Relaxed surfaces of Cu10Sb3 (P63/m)

Miller indices refer to the conventional cell with roughly a = 10.1 Å, c = 4.3 Å. A slab's termination, or an adsorbate's site, needn't be the most stable one. Unless it was free, the lattice is the bulk crystal's, which may come from another functional.

A (11-20) slab (40 Cu and 12 Sb atoms), relaxed in RPBE with the first 35 atoms held:
52
Lattice="4.359 0 0 0 17.7537 0 0 0 24.4652" pbc="T T F"
Sb 3.269 11.291 6.263
Cu 1.09 12.809 6.365
Sb 1.09 15.58 6.411
Cu 1.09 5.323 6.598
Cu 3.269 4.05 6.928
Sb 1.09 7.997 6.908
Cu 3.269 13.959 7.052
Cu 1.09 0.297 7.62
Cu 3.269 6.492 7.554
Cu 3.269 16.602 7.794
Sb 1.09 2.996 7.953
Cu 1.09 10.737 7.963
Cu 3.269 9.147 8.183
Cu 3.269 1.359 8.531
Cu 1.09 13.395 8.745
Cu 1.09 5.918 8.996
Cu 3.269 11.836 8.996
Cu 1.09 16.286 9.337
Cu 3.269 4.482 9.442
Cu 1.09 8.666 9.717
Sb 3.269 14.537 9.765
Cu 3.269 7.023 10.015
Cu 1.09 1.03 10.096
Cu 3.269 17.316 10.437
Cu 1.09 11.505 10.462
Cu 1.09 3.919 11.015
Sb 3.269 9.819 10.95
Sb 3.269 2.275 11.397
Cu 1.09 14.045 11.38
Sb 1.09 6.602 11.719
Cu 3.269 12.585 11.737
Cu 3.269 4.958 12.101
Sb 1.09 16.811 12.166
Cu 1.09 9.315 12.679
Cu 3.269 15.126 12.654
Cu 1.09 1.921 12.961
Cu 3.269 7.716 12.961
Cu 3.269 0.39 13.405
Sb 1.09 12.112 13.632
Cu 1.09 4.437 13.774
Cu 3.269 10.413 13.832
Cu 3.269 2.946 14.21
Cu 1.09 14.846 14.165
Cu 3.269 13.469 14.431
Cu 1.09 7.181 14.507
Cu 1.09 17.519 14.805
Cu 3.269 16.075 14.967
Sb 3.269 5.563 15.072
Cu 1.09 9.637 15.088
Cu 3.269 8.358 15.329
Cu 1.09 2.264 15.395
Sb 3.269 0.817 16.145

A (11-20) slab with H added as an adsorbate (80 Cu, 1 H and 24 Sb atoms), relaxed in RPBE with the first 70 atoms held:
105
Lattice="8.7179 0 0 0 17.7537 0 0 0 24.4652" pbc="T T F"
Sb 3.269 11.291 6.263
Sb 7.628 11.291 6.263
Cu 1.09 12.809 6.365
Cu 5.449 12.809 6.365
Sb 1.09 15.58 6.411
Sb 5.449 15.58 6.411
Cu 1.09 5.323 6.598
Cu 5.449 5.323 6.598
Cu 3.269 4.05 6.928
Cu 7.628 4.05 6.928
Sb 1.09 7.997 6.908
Sb 5.449 7.997 6.908
Cu 3.269 13.959 7.052
Cu 7.628 13.959 7.052
Cu 1.09 0.297 7.62
Cu 5.449 0.297 7.62
Cu 3.269 6.492 7.554
Cu 7.628 6.492 7.554
Cu 3.269 16.602 7.794
Cu 7.628 16.602 7.794
Sb 1.09 2.996 7.953
Sb 5.449 2.996 7.953
Cu 1.09 10.737 7.963
Cu 5.449 10.737 7.963
Cu 3.269 9.147 8.183
Cu 7.628 9.147 8.183
Cu 3.269 1.359 8.531
Cu 7.628 1.359 8.531
Cu 1.09 13.395 8.745
Cu 5.449 13.395 8.745
Cu 1.09 5.918 8.996
Cu 5.449 5.918 8.996
Cu 3.269 11.836 8.996
Cu 7.628 11.836 8.996
Cu 1.09 16.286 9.337
Cu 5.449 16.286 9.337
Cu 3.269 4.482 9.442
Cu 7.628 4.482 9.442
Cu 1.09 8.666 9.717
Cu 5.449 8.666 9.717
Sb 3.269 14.537 9.765
Sb 7.628 14.537 9.765
Cu 3.269 7.023 10.015
Cu 7.628 7.023 10.015
Cu 1.09 1.03 10.096
Cu 5.449 1.03 10.096
Cu 3.269 17.316 10.437
Cu 7.628 17.316 10.437
Cu 1.09 11.505 10.462
Cu 5.449 11.505 10.462
Cu 1.09 3.919 11.015
Cu 5.449 3.919 11.015
Sb 3.269 9.819 10.95
Sb 7.628 9.819 10.95
Sb 3.269 2.275 11.397
Sb 7.628 2.275 11.397
Cu 1.09 14.045 11.38
Cu 5.449 14.045 11.38
Sb 1.09 6.602 11.719
Sb 5.449 6.602 11.719
Cu 3.269 12.585 11.737
Cu 7.628 12.585 11.737
Cu 3.269 4.958 12.101
Cu 7.628 4.958 12.101
Sb 1.09 16.811 12.166
Sb 5.449 16.811 12.166
Cu 1.09 9.315 12.679
Cu 5.449 9.315 12.679
Cu 3.269 15.126 12.654
Cu 7.628 15.126 12.654
Cu 1.093 1.926 12.96
Cu 5.452 1.928 12.961
Cu 3.277 7.711 12.955
Cu 7.636 7.715 13.02
Cu 3.271 0.398 13.415
Cu 7.63 0.389 13.41
Sb 1.082 12.093 13.612
Sb 5.422 12.102 13.623
Cu 7.605 10.417 13.749
Cu 1.111 4.423 13.788
Cu 5.475 4.441 13.774
Cu 3.221 10.381 13.851
Cu 3.283 2.949 14.207
Cu 7.639 2.946 14.209
Cu 1.083 14.847 14.173
Cu 5.445 14.845 14.168
Cu 1.137 7.128 14.449
Cu 3.253 13.47 14.437
Cu 7.619 13.454 14.416
Cu 5.518 7.202 14.523
Cu 1.09 17.507 14.813
Cu 5.45 17.508 14.812
Cu 3.267 16.074 14.97
Cu 7.624 16.071 14.967
Sb 3.323 5.567 15.075
Sb 7.656 5.593 15.066
Cu 5.449 9.656 15.085
Cu 1.09 9.616 15.157
Cu 3.31 8.331 15.318
Cu 1.103 2.254 15.392
Cu 5.456 2.256 15.392
Cu 7.658 8.407 15.417
Sb 3.276 0.811 16.154
Sb 7.634 0.82 16.151
H 0.016 9.236 16.358

A (11-20) slab with H added as an adsorbate (80 Cu, 1 H and 24 Sb atoms), relaxed in RPBE with the first 70 atoms held:
105
Lattice="8.7179 0 0 0 17.7537 0 0 0 24.4652" pbc="T T F"
Sb 3.269 0.819 5.823
Sb 7.628 0.819 5.823
Cu 1.09 2.269 6.572
Cu 5.449 2.269 6.572
Cu 3.269 8.365 6.568
Cu 7.628 8.365 6.568
Sb 3.269 5.572 6.915
Sb 7.628 5.572 6.915
Cu 1.09 9.634 6.868
Cu 5.449 9.634 6.868
Cu 3.269 16.074 6.999
Cu 7.628 16.074 6.999
Cu 1.09 17.521 7.161
Cu 5.449 17.521 7.161
Cu 1.09 7.189 7.458
Cu 5.449 7.189 7.458
Cu 3.269 13.465 7.535
Cu 7.628 13.465 7.535
Cu 3.269 2.948 7.758
Cu 7.628 2.948 7.758
Cu 1.09 14.844 7.802
Cu 5.449 14.844 7.802
Cu 3.269 10.432 8.085
Cu 7.628 10.432 8.085
Cu 1.09 4.441 8.202
Cu 5.449 4.441 8.202
Sb 1.09 12.11 8.326
Sb 5.449 12.11 8.326
Cu 3.269 0.389 8.562
Cu 7.628 0.389 8.562
Cu 3.269 7.847 8.945
Cu 7.628 7.847 8.945
Cu 1.09 1.92 9.005
Cu 5.449 1.92 9.005
Cu 1.09 9.315 9.286
Cu 5.449 9.315 9.286
Cu 3.269 15.126 9.311
Cu 7.628 15.126 9.311
Sb 1.09 16.811 9.799
Sb 5.449 16.811 9.799
Cu 3.269 4.958 9.864
Cu 7.628 4.958 9.864
Sb 1.09 6.602 10.246
Sb 5.449 6.602 10.246
Cu 3.269 12.585 10.229
Cu 7.628 12.585 10.229
Sb 3.269 2.275 10.568
Sb 7.628 2.275 10.568
Cu 1.09 14.045 10.585
Cu 5.449 14.045 10.585
Cu 1.09 3.919 10.95
Cu 5.449 3.919 10.95
Sb 3.269 9.819 11.015
Sb 7.628 9.819 11.015
Cu 1.09 11.505 11.503
Cu 5.449 11.505 11.503
Cu 3.269 17.316 11.528
Cu 7.628 17.316 11.528
Cu 1.09 1.03 11.869
Cu 5.449 1.03 11.869
Cu 3.269 7.023 11.95
Cu 7.628 7.023 11.95
Cu 1.09 8.666 12.248
Cu 5.449 8.666 12.248
Sb 3.269 14.537 12.2
Sb 7.628 14.537 12.2
Cu 3.269 4.482 12.523
Cu 7.628 4.482 12.523
Cu 1.09 16.286 12.628
Cu 5.449 16.286 12.628
Cu 1.086 6.003 12.895
Cu 5.448 6.01 12.889
Cu 3.271 11.828 13.019
Cu 7.626 11.824 13.017
Cu 1.089 13.392 13.219
Cu 5.449 13.394 13.22
Cu 3.254 1.337 13.436
Cu 7.612 1.378 13.465
Cu 7.619 9.125 13.797
Cu 3.274 9.154 13.771
Sb 1.085 3.013 13.898
Sb 5.399 3.009 13.955
Cu 1.09 10.729 14.017
Cu 5.447 10.723 14.021
Cu 3.26 16.588 14.178
Cu 7.619 16.603 14.17
Cu 1.077 0.298 14.341
Cu 5.433 0.298 14.342
Cu 3.221 6.472 14.407
Cu 7.603 6.463 14.429
Cu 3.263 13.955 14.914
Cu 7.624 13.954 14.912
Cu 3.205 4.041 15.036
Cu 7.582 3.965 15.021
Sb 1.11 8.024 15.022
Sb 5.407 7.99 15.047
Cu 5.379 5.316 15.292
Cu 1.015 5.323 15.359
Sb 1.078 15.584 15.546
Sb 5.445 15.584 15.545
Cu 1.083 12.807 15.599
Cu 5.446 12.809 15.599
Sb 3.266 11.298 15.728
Sb 7.622 11.288 15.72
H 8.035 5.349 15.863

A (11-20) slab with N added as an adsorbate (80 Cu, 1 N and 24 Sb atoms), relaxed in RPBE with the first 70 atoms held:
105
Lattice="8.7179 0 0 0 17.7537 0 0 0 24.4652" pbc="T T F"
Sb 3.269 11.291 6.263
Sb 7.628 11.291 6.263
Cu 1.09 12.809 6.365
Cu 5.449 12.809 6.365
Sb 1.09 15.58 6.411
Sb 5.449 15.58 6.411
Cu 1.09 5.323 6.598
Cu 5.449 5.323 6.598
Cu 3.269 4.05 6.928
Cu 7.628 4.05 6.928
Sb 1.09 7.997 6.908
Sb 5.449 7.997 6.908
Cu 3.269 13.959 7.052
Cu 7.628 13.959 7.052
Cu 1.09 0.297 7.62
Cu 5.449 0.297 7.62
Cu 3.269 6.492 7.554
Cu 7.628 6.492 7.554
Cu 3.269 16.602 7.794
Cu 7.628 16.602 7.794
Sb 1.09 2.996 7.953
Sb 5.449 2.996 7.953
Cu 1.09 10.737 7.963
Cu 5.449 10.737 7.963
Cu 3.269 9.147 8.183
Cu 7.628 9.147 8.183
Cu 3.269 1.359 8.531
Cu 7.628 1.359 8.531
Cu 1.09 13.395 8.745
Cu 5.449 13.395 8.745
Cu 1.09 5.918 8.996
Cu 5.449 5.918 8.996
Cu 3.269 11.836 8.996
Cu 7.628 11.836 8.996
Cu 1.09 16.286 9.337
Cu 5.449 16.286 9.337
Cu 3.269 4.482 9.442
Cu 7.628 4.482 9.442
Cu 1.09 8.666 9.717
Cu 5.449 8.666 9.717
Sb 3.269 14.537 9.765
Sb 7.628 14.537 9.765
Cu 3.269 7.023 10.015
Cu 7.628 7.023 10.015
Cu 1.09 1.03 10.096
Cu 5.449 1.03 10.096
Cu 3.269 17.316 10.437
Cu 7.628 17.316 10.437
Cu 1.09 11.505 10.462
Cu 5.449 11.505 10.462
Cu 1.09 3.919 11.015
Cu 5.449 3.919 11.015
Sb 3.269 9.819 10.95
Sb 7.628 9.819 10.95
Sb 3.269 2.275 11.397
Sb 7.628 2.275 11.397
Cu 1.09 14.045 11.38
Cu 5.449 14.045 11.38
Sb 1.09 6.602 11.719
Sb 5.449 6.602 11.719
Cu 3.269 12.585 11.737
Cu 7.628 12.585 11.737
Cu 3.269 4.958 12.101
Cu 7.628 4.958 12.101
Sb 1.09 16.811 12.166
Sb 5.449 16.811 12.166
Cu 1.09 9.315 12.679
Cu 5.449 9.315 12.679
Cu 3.269 15.126 12.654
Cu 7.628 15.126 12.654
Cu 1.083 1.874 12.953
Cu 5.455 1.874 12.953
Cu 3.269 7.725 13.017
Cu 7.628 7.705 12.961
Cu 3.269 0.32 13.394
Cu 7.628 0.364 13.416
Sb 1.017 12.121 13.557
Sb 5.521 12.121 13.557
Cu 3.269 10.529 13.695
Cu 1.073 4.38 13.766
Cu 5.465 4.38 13.766
Cu 7.628 10.327 13.918
Cu 3.269 2.804 14.185
Cu 7.628 2.904 14.199
Cu 1.096 14.843 14.175
Cu 5.442 14.843 14.175
Cu 3.269 13.425 14.367
Cu 1.044 7.035 14.455
Cu 5.494 7.035 14.455
Cu 7.628 13.504 14.471
Cu 1.09 17.479 14.828
Cu 5.448 17.479 14.828
Cu 3.269 16.026 14.986
Cu 7.628 16.059 14.987
Sb 3.269 5.278 15.111
Sb 7.628 5.478 15.143
Cu 1.343 9.493 15.141
Cu 5.196 9.493 15.141
Cu 7.628 8.318 15.305
Cu 1.083 2.218 15.393
Cu 5.455 2.218 15.393
Cu 3.269 7.802 15.528
N 3.269 9.651 15.478
Sb 3.269 0.744 16.161
Sb 7.628 0.782 16.165

A (11-20) slab with N added as an adsorbate (80 Cu, 1 N and 24 Sb atoms), relaxed in RPBE with the first 70 atoms held:
105
Lattice="8.7179 0 0 0 17.7537 0 0 0 24.4652" pbc="T T F"
Sb 3.269 11.291 6.263
Sb 7.628 11.291 6.263
Cu 1.09 12.809 6.365
Cu 5.449 12.809 6.365
Sb 1.09 15.58 6.411
Sb 5.449 15.58 6.411
Cu 1.09 5.323 6.598
Cu 5.449 5.323 6.598
Cu 3.269 4.05 6.928
Cu 7.628 4.05 6.928
Sb 1.09 7.997 6.908
Sb 5.449 7.997 6.908
Cu 3.269 13.959 7.052
Cu 7.628 13.959 7.052
Cu 1.09 0.297 7.62
Cu 5.449 0.297 7.62
Cu 3.269 6.492 7.554
Cu 7.628 6.492 7.554
Cu 3.269 16.602 7.794
Cu 7.628 16.602 7.794
Sb 1.09 2.996 7.953
Sb 5.449 2.996 7.953
Cu 1.09 10.737 7.963
Cu 5.449 10.737 7.963
Cu 3.269 9.147 8.183
Cu 7.628 9.147 8.183
Cu 3.269 1.359 8.531
Cu 7.628 1.359 8.531
Cu 1.09 13.395 8.745
Cu 5.449 13.395 8.745
Cu 1.09 5.918 8.996
Cu 5.449 5.918 8.996
Cu 3.269 11.836 8.996
Cu 7.628 11.836 8.996
Cu 1.09 16.286 9.337
Cu 5.449 16.286 9.337
Cu 3.269 4.482 9.442
Cu 7.628 4.482 9.442
Cu 1.09 8.666 9.717
Cu 5.449 8.666 9.717
Sb 3.269 14.537 9.765
Sb 7.628 14.537 9.765
Cu 3.269 7.023 10.015
Cu 7.628 7.023 10.015
Cu 1.09 1.03 10.096
Cu 5.449 1.03 10.096
Cu 3.269 17.316 10.437
Cu 7.628 17.316 10.437
Cu 1.09 11.505 10.462
Cu 5.449 11.505 10.462
Cu 1.09 3.919 11.015
Cu 5.449 3.919 11.015
Sb 3.269 9.819 10.95
Sb 7.628 9.819 10.95
Sb 3.269 2.275 11.397
Sb 7.628 2.275 11.397
Cu 1.09 14.045 11.38
Cu 5.449 14.045 11.38
Sb 1.09 6.602 11.719
Sb 5.449 6.602 11.719
Cu 3.269 12.585 11.737
Cu 7.628 12.585 11.737
Cu 3.269 4.958 12.101
Cu 7.628 4.958 12.101
Sb 1.09 16.811 12.166
Sb 5.449 16.811 12.166
Cu 1.09 9.315 12.679
Cu 5.449 9.315 12.679
Cu 3.269 15.126 12.654
Cu 7.628 15.126 12.654
Cu 1.085 1.969 12.976
Cu 5.454 1.969 12.976
Cu 3.269 7.65 12.986
Cu 7.628 7.74 12.966
Cu 3.269 0.42 13.397
Cu 7.628 0.499 13.481
Sb 1.232 12.061 13.594
Sb 5.306 12.061 13.594
Cu 1.102 4.497 13.752
Cu 5.437 4.497 13.752
Cu 3.269 10.264 13.833
Cu 7.628 10.411 13.833
Cu 3.269 2.992 14.168
Cu 7.628 3.051 14.185
Cu 7.628 12.934 14.398
Cu 0.946 14.878 14.432
Cu 5.592 14.878 14.432
Cu 1.087 7.175 14.532
Cu 5.452 7.175 14.532
Cu 3.269 13.619 14.532
N 7.628 14.818 14.64
Cu 1.125 17.65 14.805
Cu 5.413 17.65 14.805
Cu 3.269 16.133 14.966
Sb 3.269 5.565 15.128
Sb 7.628 5.608 15.096
Cu 1.088 9.619 15.104
Cu 5.45 9.619 15.104
Cu 7.628 8.364 15.344
Cu 1.117 2.393 15.406
Cu 5.421 2.393 15.406
Cu 3.269 8.297 15.375
Cu 7.628 16.516 15.379
Sb 3.269 0.911 16.155
Sb 7.628 1.166 16.26

A (11-20) slab (80 Cu and 24 Sb atoms), relaxed in RPBE with the first 70 atoms held:
104
Lattice="8.7179 0 0 0 17.7537 0 0 0 24.4652" pbc="T T F"
Sb 3.269 11.291 6.263
Sb 7.628 11.291 6.263
Cu 1.09 12.809 6.365
Cu 5.449 12.809 6.365
Sb 1.09 15.58 6.411
Sb 5.449 15.58 6.411
Cu 1.09 5.323 6.598
Cu 5.449 5.323 6.598
Cu 3.269 4.05 6.928
Cu 7.628 4.05 6.928
Sb 1.09 7.997 6.908
Sb 5.449 7.997 6.908
Cu 3.269 13.959 7.052
Cu 7.628 13.959 7.052
Cu 1.09 0.297 7.62
Cu 5.449 0.297 7.62
Cu 3.269 6.492 7.554
Cu 7.628 6.492 7.554
Cu 3.269 16.602 7.794
Cu 7.628 16.602 7.794
Sb 1.09 2.996 7.953
Sb 5.449 2.996 7.953
Cu 1.09 10.737 7.963
Cu 5.449 10.737 7.963
Cu 3.269 9.147 8.183
Cu 7.628 9.147 8.183
Cu 3.269 1.359 8.531
Cu 7.628 1.359 8.531
Cu 1.09 13.395 8.745
Cu 5.449 13.395 8.745
Cu 1.09 5.918 8.996
Cu 5.449 5.918 8.996
Cu 3.269 11.836 8.996
Cu 7.628 11.836 8.996
Cu 1.09 16.286 9.337
Cu 5.449 16.286 9.337
Cu 3.269 4.482 9.442
Cu 7.628 4.482 9.442
Cu 1.09 8.666 9.717
Cu 5.449 8.666 9.717
Sb 3.269 14.537 9.765
Sb 7.628 14.537 9.765
Cu 3.269 7.023 10.015
Cu 7.628 7.023 10.015
Cu 1.09 1.03 10.096
Cu 5.449 1.03 10.096
Cu 3.269 17.316 10.437
Cu 7.628 17.316 10.437
Cu 1.09 11.505 10.462
Cu 5.449 11.505 10.462
Cu 1.09 3.919 11.015
Cu 5.449 3.919 11.015
Sb 3.269 9.819 10.95
Sb 7.628 9.819 10.95
Sb 3.269 2.275 11.397
Sb 7.628 2.275 11.397
Cu 1.09 14.045 11.38
Cu 5.449 14.045 11.38
Sb 1.09 6.602 11.719
Sb 5.449 6.602 11.719
Cu 3.269 12.585 11.737
Cu 7.628 12.585 11.737
Cu 3.269 4.958 12.101
Cu 7.628 4.958 12.101
Sb 1.09 16.811 12.166
Sb 5.449 16.811 12.166
Cu 1.09 9.315 12.679
Cu 5.449 9.315 12.679
Cu 3.269 15.126 12.654
Cu 7.628 15.126 12.654
Cu 1.09 1.922 12.962
Cu 5.449 1.922 12.962
Cu 3.269 7.707 12.955
Cu 7.628 7.709 12.954
Cu 3.269 0.392 13.412
Cu 7.628 0.393 13.413
Sb 1.091 12.111 13.624
Sb 5.448 12.111 13.624
Cu 1.089 4.427 13.775
Cu 5.449 4.427 13.775
Cu 3.269 10.411 13.828
Cu 7.628 10.414 13.828
Cu 3.269 2.944 14.208
Cu 7.628 2.943 14.209
Cu 1.09 14.85 14.17
Cu 5.449 14.85 14.17
Cu 3.269 13.469 14.434
Cu 7.628 13.466 14.432
Cu 1.089 7.18 14.511
Cu 5.449 7.18 14.511
Cu 1.09 17.509 14.814
Cu 5.449 17.509 14.814
Cu 3.269 16.075 14.969
Cu 7.628 16.075 14.969
Sb 3.269 5.575 15.057
Sb 7.628 5.575 15.057
Cu 1.09 9.637 15.092
Cu 5.448 9.637 15.092
Cu 3.269 8.358 15.325
Cu 7.628 8.358 15.324
Cu 1.09 2.255 15.395
Cu 5.448 2.255 15.395
Sb 3.269 0.812 16.156
Sb 7.628 0.813 16.156

A (11-20) slab with O added as an adsorbate (80 Cu, 1 O and 24 Sb atoms), relaxed in RPBE with the first 54 atoms held:
105
Lattice="8.7179 0 0 0 17.7537 0 0 0 24.4652" pbc="T T F"
Sb 3.269 0.815 5.818
Sb 7.628 0.815 5.818
Cu 1.09 2.264 6.569
Cu 5.449 2.264 6.569
Cu 3.269 8.353 6.635
Cu 7.628 8.353 6.635
Sb 3.269 5.558 6.882
Sb 7.628 5.558 6.882
Cu 1.09 9.632 6.877
Cu 5.449 9.632 6.877
Cu 3.269 16.075 6.998
Cu 7.628 16.075 6.998
Cu 1.09 17.52 7.16
Cu 5.449 17.52 7.16
Cu 1.09 7.174 7.451
Cu 5.449 7.174 7.451
Cu 3.269 13.469 7.534
Cu 7.628 13.469 7.534
Cu 3.269 2.946 7.756
Cu 7.628 2.946 7.756
Cu 1.09 14.845 7.801
Cu 5.449 14.845 7.801
Cu 3.269 10.409 8.133
Cu 7.628 10.409 8.133
Cu 1.09 4.439 8.191
Cu 5.449 4.439 8.191
Sb 1.09 12.111 8.329
Sb 5.449 12.111 8.329
Cu 3.269 0.392 8.558
Cu 7.628 0.392 8.558
Cu 1.09 1.921 9.005
Cu 5.449 1.921 9.005
Cu 3.269 7.715 9.002
Cu 7.628 7.715 9.002
Cu 1.09 9.315 9.286
Cu 5.449 9.315 9.286
Cu 3.269 15.126 9.311
Cu 7.628 15.126 9.311
Sb 1.09 16.811 9.799
Sb 5.449 16.811 9.799
Cu 3.269 4.958 9.864
Cu 7.628 4.958 9.864
Sb 1.09 6.602 10.246
Sb 5.449 6.602 10.246
Cu 3.269 12.585 10.229
Cu 7.628 12.585 10.229
Sb 3.269 2.275 10.568
Sb 7.628 2.275 10.568
Cu 1.09 14.045 10.585
Cu 5.449 14.045 10.585
Cu 1.09 3.919 10.95
Cu 5.449 3.919 10.95
Sb 3.269 9.819 11.015
Sb 7.628 9.819 11.015
Cu 1.089 11.472 11.299
Cu 5.45 11.472 11.299
Cu 7.628 17.376 11.661
Cu 3.269 17.456 11.817
Cu 1.078 1.061 11.865
Cu 5.46 1.061 11.865
Cu 3.269 7.182 11.912
Cu 7.628 7.207 11.939
Sb 3.269 14.69 12.038
Sb 7.628 14.657 12.05
Cu 3.269 4.638 12.435
Cu 7.628 4.654 12.38
Cu 1.09 8.706 12.441
Cu 5.449 8.706 12.441
Cu 1.089 16.194 12.761
Cu 5.45 16.194 12.761
Cu 1.067 6.092 12.936
Cu 5.471 6.092 12.936
Cu 3.269 11.898 12.902
Cu 7.628 11.905 12.91
Cu 1.101 13.402 13.086
Cu 5.438 13.402 13.086
Cu 7.628 1.413 13.498
Cu 3.269 1.529 13.601
Sb 1.002 3.126 13.806
Sb 5.536 3.126 13.806
Cu 7.628 9.273 13.848
Cu 3.269 9.25 13.875
Cu 1.085 10.863 13.951
Cu 5.453 10.863 13.951
Cu 7.628 16.667 14.248
Cu 1.093 0.364 14.309
Cu 5.445 0.364 14.309
Cu 3.269 6.645 14.315
Cu 3.269 16.702 14.302
Cu 7.628 6.629 14.411
Cu 3.269 14.066 14.767
Cu 7.628 14.05 14.775
Cu 3.269 3.739 14.938
Cu 7.628 4.256 14.948
Sb 1.049 8.138 15.12
Sb 5.49 8.138 15.12
Cu 1.25 5.398 15.414
Cu 5.288 5.398 15.414
Cu 1.092 12.955 15.503
Cu 5.446 12.955 15.503
Sb 3.269 11.436 15.63
Sb 1.086 15.68 15.588
Sb 5.453 15.68 15.588
Sb 7.628 11.435 15.653
O 3.269 5.387 15.944

A (11-20) slab with O added as an adsorbate (80 Cu, 1 O and 24 Sb atoms), relaxed in RPBE with the first 54 atoms held:
105
Lattice="8.7179 0 0 0 17.7537 0 0 0 24.4652" pbc="T T F"
Sb 3.269 11.286 6.237
Sb 7.628 11.286 6.237
Cu 1.09 12.801 6.362
Cu 5.449 12.801 6.362
Sb 1.09 15.572 6.409
Sb 5.449 15.572 6.409
Cu 1.09 5.322 6.695
Cu 5.449 5.322 6.695
Cu 3.269 4.036 6.942
Cu 7.628 4.036 6.942
Sb 1.09 7.997 6.901
Sb 5.449 7.997 6.901
Cu 3.269 13.951 7.052
Cu 7.628 13.951 7.052
Cu 1.09 0.29 7.613
Cu 5.449 0.29 7.613
Cu 3.269 6.49 7.569
Cu 7.628 6.49 7.569
Cu 3.269 16.592 7.792
Cu 7.628 16.592 7.792
Sb 1.09 2.981 7.973
Sb 5.449 2.981 7.973
Cu 1.09 10.727 7.953
Cu 5.449 10.727 7.953
Cu 3.269 9.148 8.174
Cu 7.628 9.148 8.174
Cu 3.269 1.348 8.525
Cu 7.628 1.348 8.525
Cu 1.09 13.393 8.742
Cu 5.449 13.393 8.742
Cu 3.269 11.822 8.949
Cu 7.628 11.822 8.949
Cu 1.09 6.017 9.087
Cu 5.449 6.017 9.087
Cu 1.09 16.286 9.337
Cu 5.449 16.286 9.337
Cu 3.269 4.482 9.442
Cu 7.628 4.482 9.442
Cu 1.09 8.666 9.717
Cu 5.449 8.666 9.717
Sb 3.269 14.537 9.765
Sb 7.628 14.537 9.765
Cu 3.269 7.023 10.015
Cu 7.628 7.023 10.015
Cu 1.09 1.03 10.096
Cu 5.449 1.03 10.096
Cu 3.269 17.316 10.437
Cu 7.628 17.316 10.437
Cu 1.09 11.505 10.462
Cu 5.449 11.505 10.462
Cu 1.09 3.919 11.015
Cu 5.449 3.919 11.015
Sb 3.269 9.819 10.95
Sb 7.628 9.819 10.95
Sb 3.269 2.32 11.293
Sb 7.628 2.318 11.266
Cu 1.071 13.905 11.491
Cu 5.467 13.905 11.491
Cu 3.269 12.462 11.632
Cu 7.628 12.513 11.647
Sb 1.092 6.491 11.694
Sb 5.446 6.491 11.694
Sb 1.135 16.782 12.146
Sb 5.403 16.782 12.146
Cu 7.628 4.874 12.448
Cu 3.269 4.931 12.486
Cu 1.087 9.128 12.459
Cu 5.451 9.128 12.459
Cu 3.269 14.956 12.473
Cu 7.628 15.179 12.509
Cu 1.089 1.983 12.919
Cu 5.449 1.983 12.919
Cu 3.269 7.617 12.95
Cu 7.628 7.502 12.985
Cu 7.628 0.409 13.268
Cu 3.269 0.485 13.381
Sb 0.895 11.964 13.612
Sb 5.644 11.964 13.612
Cu 7.628 10.078 13.722
Cu 3.269 10.258 13.726
Cu 1.084 4.428 13.89
Cu 5.455 4.428 13.89
Cu 7.628 2.885 14.189
Cu 3.269 2.952 14.212
Cu 3.269 12.762 14.237
Cu 1.112 14.845 14.174
Cu 5.427 14.845 14.174
Cu 7.628 13.612 14.4
Cu 1.101 7.023 14.552
Cu 5.438 7.023 14.552
O 3.269 14.701 14.585
Cu 1.058 17.633 14.713
Cu 5.481 17.633 14.713
Cu 1.092 9.483 14.918
Cu 5.446 9.483 14.918
Cu 7.628 16.13 14.871
Sb 7.628 5.446 15.271
Sb 3.269 5.485 15.293
Cu 3.269 8.251 15.308
Cu 3.269 16.467 15.262
Cu 1.07 2.304 15.399
Cu 5.468 2.304 15.399
Cu 7.628 8.183 15.354
Sb 7.628 0.813 16.109
Sb 3.269 1.044 16.236
